Relaxed point defects in Ti8ON3 (C2/m)

Each is one defect in a periodic cell, named by the atoms that it adds and removes. Nearby atoms may have rearranged, and its site needn't be the most stable one. Unless it was free, the lattice is the bulk crystal's, which may come from another functional.

One N vacancy (N17O6Ti48), relaxed in r2SCAN:
71
Lattice="-9.5332 0 0.3489 4.7666 8.9552 -0.1744 -0.359 0 -10.3382" pbc="T T T"
N -5.121 0.006 -10.159
O -5.123 2.981 -10.16
Ti 3.263 7.446 -9.594
Ti -1.576 1.508 -9.477
Ti -1.506 4.453 -9.421
Ti -1.529 7.49 -9.421
Ti -6.308 1.473 -9.24
Ti -6.303 4.497 -9.249
Ti 0.92 3.027 -8.677
Ti 0.914 5.981 -8.63
Ti -3.878 0.009 -8.478
Ti -3.858 2.98 -8.458
Ti -3.882 5.957 -8.476
Ti -3.821 8.912 -8.488
N -0.27 4.485 -7.754
N -0.267 7.477 -7.754
N -5.036 1.493 -7.579
N -5.038 4.463 -7.579
N -5.035 7.455 -7.579
Ti 3.308 8.913 -7.004
Ti -1.423 5.983 -6.857
Ti -1.485 3.028 -6.845
Ti -6.213 0.005 -6.701
Ti -6.193 2.977 -6.68
Ti -6.22 5.96 -6.703
Ti 0.965 4.494 -6.088
Ti 0.998 7.443 -6.084
Ti -3.764 1.512 -5.918
Ti -3.776 4.45 -5.912
Ti -3.799 7.487 -5.912
Ti -8.495 1.477 -5.682
O -0.181 2.992 -5.164
N -0.194 5.981 -5.168
O -4.949 0.004 -4.998
N -4.95 2.979 -4.999
O -4.959 5.959 -4.992
N -4.947 8.951 -4.994
Ti 3.408 7.48 -4.424
Ti -1.337 1.471 -4.273
Ti -1.363 4.511 -4.249
Ti -1.367 7.456 -4.246
Ti -6.128 1.512 -4.075
Ti -6.134 4.44 -4.075
Ti 1.086 2.982 -3.454
Ti 1.048 5.975 -3.491
Ti -3.681 0.002 -3.296
Ti -3.707 2.981 -3.322
Ti -3.69 5.966 -3.293
Ti -3.715 8.954 -3.307
N -0.09 1.493 -2.585
N -0.09 4.488 -2.586
N -0.089 7.469 -2.583
N -4.856 1.493 -2.41
N -4.857 4.471 -2.411
N -4.856 7.452 -2.409
Ti -1.266 0.003 -1.715
Ti -1.231 2.986 -1.688
Ti -1.256 5.975 -1.702
Ti -6.006 0.004 -1.499
Ti -6.032 2.983 -1.524
Ti -5.994 5.965 -1.504
Ti 1.179 4.46 -0.919
Ti 1.188 7.501 -0.92
Ti -3.585 1.473 -0.745
Ti -3.579 4.484 -0.748
Ti -3.583 7.429 -0.746
Ti -8.376 1.514 -0.547
N 0.001 2.989 0
O 0.013 5.981 -0.002
N -4.752 5.96 0.173
O -4.765 8.948 0.169
